Relaxed point defects in CaRu2Ge2 (Fddd)

Each is one defect in a periodic cell, named by the atoms that it adds and removes. Nearby atoms may have rearranged, and its site needn't be the most stable one. Unless it was free, the lattice is the bulk crystal's, which may come from another functional.

One Ca vacancy (Ca11Ge24Ru24), relaxed in r2SCAN:
59
Lattice="0 10.2522 0 -8.7352 0 -6.5238 -17.4703 0 0" pbc="T T T"
Ge -23.314 1.869 -6.512
Ge -14.55 3.244 -6.52
Ge -20.39 7.008 -6.52
Ge -11.627 8.383 -6.512
Ru -17.47 0 -4.988
Ru -11.648 0.005 -4.988
Ru -20.385 5.12 -4.998
Ru -14.556 5.132 -4.998
Ru -8.735 5.126 -5.006
Ru -23.292 10.247 -4.988
Ru -21.834 2.547 -4.788
Ru -16.019 2.574 -4.792
Ru -10.21 2.592 -4.789
Ru -18.922 7.678 -4.792
Ru -13.106 7.705 -4.788
Ru -7.26 7.66 -4.789
Ge -4.368 0.648 -3.262
Ge -10.176 0.703 -3.278
Ca -7.289 2.542 -3.308
Ca -13.103 2.57 -3.262
Ge -4.368 4.425 -3.262
Ge -15.999 4.456 -3.252
Ge -10.206 4.456 -3.272
Ge -18.942 5.796 -3.252
Ge -13.103 5.828 -3.262
Ge -7.264 5.796 -3.272
Ca -10.181 7.71 -3.308
Ca -4.368 7.682 -3.262
Ge -7.294 9.55 -3.278
Ge -13.103 9.604 -3.262
Ge -16.029 0.703 -3.246
Ca -18.916 2.542 -3.216
Ca -16.025 7.71 -3.216
Ge -18.911 9.55 -3.246
Ru -4.371 2.547 -1.736
Ru -15.995 2.592 -1.735
Ru -10.186 2.574 -1.732
Ru -18.946 7.66 -1.735
Ru -13.099 7.705 -1.736
Ru -7.284 7.678 -1.732
Ru -14.557 0.005 -1.536
Ru -8.735 0 -1.536
Ru -17.47 5.126 -1.518
Ru -11.65 5.132 -1.526
Ru -5.821 5.12 -1.526
Ru -2.913 10.247 -1.536
Ca -11.658 0 0
Ca -5.812 0 0
Ge -8.735 1.875 0
Ge -2.891 1.869 -0.011
Ge -11.655 3.244 -0.004
Ge 0 3.217 0
Ca -14.549 5.126 0
Ca -8.735 5.126 0
Ca -2.921 5.126 0
Ge -5.815 7.008 -0.004
Ge 0 7.035 0
Ge -14.579 8.383 -0.011
Ge -8.735 8.377 0

One Ru vacancy (Ca12Ge24Ru23), relaxed in r2SCAN:
59
Lattice="0 10.2522 0 -8.7352 0 -6.5238 -17.4703 0 0" pbc="T T T"
Ca -8.735 0 -6.512
Ca -23.294 5.13 -6.521
Ca -17.47 5.126 -6.49
Ca -11.647 5.122 -6.521
Ru -23.275 0.004 -5.03
Ru -14.557 5.101 -5.004
Ru -8.735 5.126 -5.006
Ru -20.384 5.152 -5.004
Ru -11.666 10.248 -5.03
Ru -16.034 2.514 -4.781
Ru -21.842 2.573 -4.813
Ru -10.191 2.552 -4.8
Ru -18.906 7.739 -4.781
Ru -13.099 7.679 -4.813
Ru -7.28 7.7 -4.8
Ge -21.813 0.697 -3.294
Ge -16.274 0.668 -3.266
Ge -10.255 0.687 -3.264
Ca -13.111 2.554 -3.276
Ca -7.27 2.586 -3.313
Ge -16.012 4.422 -3.269
Ge -10.163 4.415 -3.251
Ge -4.387 4.453 -3.277
Ge -18.929 5.83 -3.269
Ge -13.083 5.799 -3.277
Ge -7.308 5.837 -3.251
Ca -21.829 7.698 -3.276
Ca -10.2 7.667 -3.313
Ge -18.666 9.584 -3.266
Ge -13.127 9.555 -3.294
Ge -7.215 9.565 -3.264
Ca -18.948 2.648 -3.235
Ca -15.992 7.604 -3.235
Ru -16.041 2.545 -1.754
Ru -4.361 2.57 -1.753
Ru -18.899 7.707 -1.754
Ru -13.11 7.682 -1.753
Ru -10.169 2.536 -1.702
Ru -7.301 7.716 -1.702
Ru -8.735 0 -1.589
Ru -2.825 0.008 -1.617
Ru -14.645 10.244 -1.617
Ru -17.47 5.126 -1.541
Ru -11.624 5.128 -1.532
Ru -5.846 5.124 -1.532
Ge -8.62 1.808 -0.051
Ge -14.531 1.866 -0.06
Ge -8.85 8.444 -0.051
Ge -2.94 8.387 -0.06
Ca -5.786 0.037 -0.015
Ge -2.884 1.865 -0.043
Ge -5.83 3.23 -0.013
Ge -17.469 3.252 -0.007
Ge -11.638 3.256 0
Ge -17.472 7.001 -0.007
Ge -11.641 7.022 -0.013
Ge -5.832 6.996 0
Ge -14.586 8.387 -0.043
Ca -11.684 10.215 -0.015

One Ge vacancy (Ca12Ge23Ru24, net moment 1.8 μB), relaxed in r2SCAN:
59
Lattice="0 10.2522 0 -8.7352 0 -6.5238 -17.4703 0 0" pbc="T T T"
Ge -23.371 1.89 -6.506
Ge -14.565 3.237 -6.49
Ca -11.681 5.105 -6.496
Ge -20.361 6.991 -6.502
Ge -11.635 8.351 -6.512
Ca -14.577 10.25 -6.515
Ru -8.685 4.81 -5.125
Ru -11.612 0.004 -5.009
Ru -20.364 5.087 -4.984
Ru -14.573 5.136 -4.978
Ru -23.317 10.222 -5
Ru -17.474 10.243 -4.979
Ru -10.01 2.679 -4.914
Ru -21.826 2.513 -4.816
Ru -18.878 7.609 -4.751
Ru -7.288 7.606 -4.813
Ru -13.132 7.72 -4.798
Ru -16.05 2.578 -4.748
Ge -10.094 0.75 -3.356
Ge -4.368 0.64 -3.262
Ca -7.225 2.489 -3.282
Ca -13.103 2.567 -3.262
Ge -4.368 4.383 -3.262
Ge -10.227 4.47 -3.307
Ge -7.287 5.704 -3.332
Ge -13.103 5.848 -3.262
Ca -4.368 7.636 -3.262
Ca -10.187 7.715 -3.3
Ge -7.292 9.495 -3.275
Ge -13.103 9.611 -3.262
Ge -16.111 0.75 -3.168
Ca -18.98 2.489 -3.241
Ge -15.978 4.47 -3.217
Ge -18.918 5.704 -3.192
Ca -16.019 7.715 -3.224
Ge -18.913 9.495 -3.249
Ru -10.156 2.578 -1.776
Ru -7.327 7.609 -1.773
Ru -4.38 2.513 -1.708
Ru -18.918 7.606 -1.71
Ru -13.074 7.72 -1.726
Ru -16.196 2.679 -1.61
Ru -14.594 0.004 -1.515
Ru -11.632 5.136 -1.546
Ru -5.841 5.087 -1.54
Ru -8.731 10.243 -1.545
Ru -2.888 10.222 -1.524
Ru -17.52 4.81 -1.399
Ge -8.735 1.861 0
Ge -2.834 1.89 -0.018
Ge -11.64 3.237 -0.033
Ca -14.524 5.105 -0.028
Ca -8.735 5.105 0
Ge 0 6.848 0
Ge -5.845 6.991 -0.022
Ge -14.571 8.351 -0.011
Ge -8.735 8.359 0
Ca -11.628 10.25 -0.009
Ca 0 10.189 0
